Relaxed crystal structures

Gd2PdAl3 (P21/m), relaxed in r2SCAN:
{"group": "P2_1/m", "cell": {"a": 7.198, "b": 4.481, "c": 7.834, "beta": 88.17}, "sites": [["Gd", "2e", 0.0073, 0.25, 0.6996], ["Gd", "2e", 0.5066, 0.25, 0.7976], ["Pd", "2e", 0.2963, 0.25, 0.4168], ["Al", "2e", 0.8015, 0.25, 0.0898], ["Al", "2e", 0.1983, 0.25, 0.0977], ["Al", "2e", 0.6729, 0.25, 0.4267]]}

GdPdAl (Pnma), relaxed in r2SCAN:
{"group": "Pnma", "cell": {"a": 7.001, "b": 4.452, "c": 7.758}, "sites": [["Gd", "4c", 0.0347, 0.25, 0.679], ["Pd", "4c", 0.2755, 0.25, 0.3825], ["Al", "4c", 0.1413, 0.25, 0.0633]]}

Gd3Pd2In3 (P-62m), relaxed in r2SCAN:
{"group": "P-62m", "cell": {"a": 7.692, "c": 3.733}, "sites": [["Gd", "3f", 0.4168, 0, 0], ["Pd", "2d", "1/3", "2/3", 0.5], ["In", "3g", 0.7668, 0, 0.5]]}

LiGd4Pd2Sb (I4/mcm), relaxed in r2SCAN:
{"group": "I4/mcm", "cell": {"a": 7.561, "c": 14.002}, "sites": [["Li", "4c", 0, 0, 0], ["Gd", "16l", 0.1643, 0.6643, 0.1373], ["Pd", "8h", 0.3665, 0.8665, 0], ["Sb", "4a", 0, 0, 0.25]]}

GdPdIn (Pnma), relaxed in r2SCAN:
{"group": "Pnma", "cell": {"a": 7.082, "b": 4.552, "c": 8.275}, "sites": [["Gd", "4c", 0.0363, 0.25, 0.6811], ["Pd", "4c", 0.2538, 0.25, 0.3817], ["In", "4c", 0.1474, 0.25, 0.0621]]}
